Relaxed crystal structures

Y5Mo2O12 (C2/m), relaxed in PBE:
{"group": "C2/m", "cell": {"a": 12.309, "b": 5.749, "c": 7.556, "beta": 108.06}, "sites": [["Y", "2a", 0, 0, 0], ["Y", "4i", 0.3059, 0, 0.1395], ["Y", "4i", 0.3153, 0, 0.6787], ["Mo", "4h", 0, 0.2169, 0.5], ["O", "4i", 0.0006, 0, 0.2957], ["O", "4i", 0.4994, 0, 0.3177], ["O", "8j", 0.155, 0.2521, 0.0753], ["O", "8j", 0.1635, 0.2552, 0.5827]]}

Y2NiMnO6 (P21/c), relaxed in PBE:
{"group": "P2_1/n", "cell": {"a": 5.235, "b": 5.591, "c": 7.508, "beta": 90.58}, "sites": [["Y", "4e", 0.9796, 0.074, 0.2511], ["Ni", "2b", 0.5, 0, 0], ["Mn", "2c", 0, 0.5, 0], ["O", "4e", 0.1086, 0.4636, 0.2426], ["O", "4e", 0.7009, 0.3136, 0.0519], ["O", "4e", 0.6815, 0.2925, 0.4429]]}

YCrO4 (I41/amd), relaxed in PBE:
{"group": "I4_1/amd", "origin": 2, "cell": {"a": 7.174, "c": 6.272}, "sites": [["Y", "4a", 0, 0.75, 0.125], ["Cr", "4b", 0, 0.25, 0.375], ["O", "16h", 0, 0.4327, 0.2013]]}

Y2CoMnO6 (P21/c), relaxed in PBE:
{"group": "P2_1/n", "cell": {"a": 5.261, "b": 5.66, "c": 7.435, "beta": 90.5}, "sites": [["Y", "4e", 0.9782, 0.0749, 0.2498], ["Co", "2b", 0.5, 0, 0], ["Mn", "2c", 0, 0.5, 0], ["O", "4e", 0.1104, 0.4636, 0.2448], ["O", "4e", 0.7011, 0.3157, 0.0523], ["O", "4e", 0.6797, 0.2922, 0.4432]]}

Y2MnRhO6 (P21/c), relaxed in PBE:
{"group": "P2_1/n", "cell": {"a": 5.329, "b": 5.779, "c": 7.432, "beta": 92.12}, "sites": [["Y", "4e", 0.9751, 0.0801, 0.2516], ["Rh", "2b", 0.5, 0, 0], ["Mn", "2c", 0, 0.5, 0], ["O", "4e", 0.122, 0.4551, 0.2425], ["O", "4e", 0.6883, 0.3138, 0.0529], ["O", "4e", 0.6795, 0.3021, 0.4397]]}

YMnO4 (I41/amd), relaxed in PBE:
{"group": "I4_1/amd", "origin": 2, "cell": {"a": 7.175, "c": 6.233}, "sites": [["Y", "4a", 0, 0.75, 0.125], ["Mn", "4b", 0, 0.25, 0.375], ["O", "16h", 0, 0.4305, 0.1988]]}

YFeO4 (I41/amd), relaxed in PBE:
{"group": "I4_1/amd", "origin": 2, "cell": {"a": 7.128, "c": 6.355}, "sites": [["Y", "4a", 0, 0.75, 0.125], ["Fe", "4b", 0, 0.25, 0.375], ["O", "16h", 0, 0.4253, 0.1899]]}

LiY2FeO6 (P21/c), relaxed in PBE:
{"group": "P2_1/n", "cell": {"a": 5.203, "b": 5.613, "c": 7.4, "beta": 90.5}, "sites": [["Y", "4e", 0.9814, 0.0791, 0.2515], ["Li", "2b", 0.5, 0, 0], ["Fe", "2c", 0, 0.5, 0], ["O", "4e", 0.1024, 0.4669, 0.2394], ["O", "4e", 0.7061, 0.3226, 0.0486], ["O", "4e", 0.6728, 0.2862, 0.4444]]}

Y2ScVO6 (P21/c), relaxed in PBE:
{"group": "P2_1/n", "cell": {"a": 5.371, "b": 5.669, "c": 7.818, "beta": 89.32}, "sites": [["Y", "4e", 0.9792, 0.0675, 0.2493], ["Sc", "2b", 0.5, 0, 0], ["V", "2c", 0, 0.5, 0], ["O", "4e", 0.123, 0.451, 0.2453], ["O", "4e", 0.6953, 0.3067, 0.0627], ["O", "4e", 0.6849, 0.2981, 0.4379]]}

BaYMn2O6 (Pmma), relaxed in PBE:
{"group": "Pmma", "cell": {"a": 5.508, "b": 7.644, "c": 5.535}, "sites": [["Ba", "2e", 0.25, 0, 0.2442], ["Y", "2f", 0.25, 0.5, 0.2435], ["Mn", "4k", 0.25, 0.2563, 0.7509], ["O", "2e", 0.25, 0, 0.7193], ["O", "2f", 0.25, 0.5, 0.8214], ["O", "4g", 0, 0.2517, 0], ["O", "4h", 0, 0.304, 0.5]]}
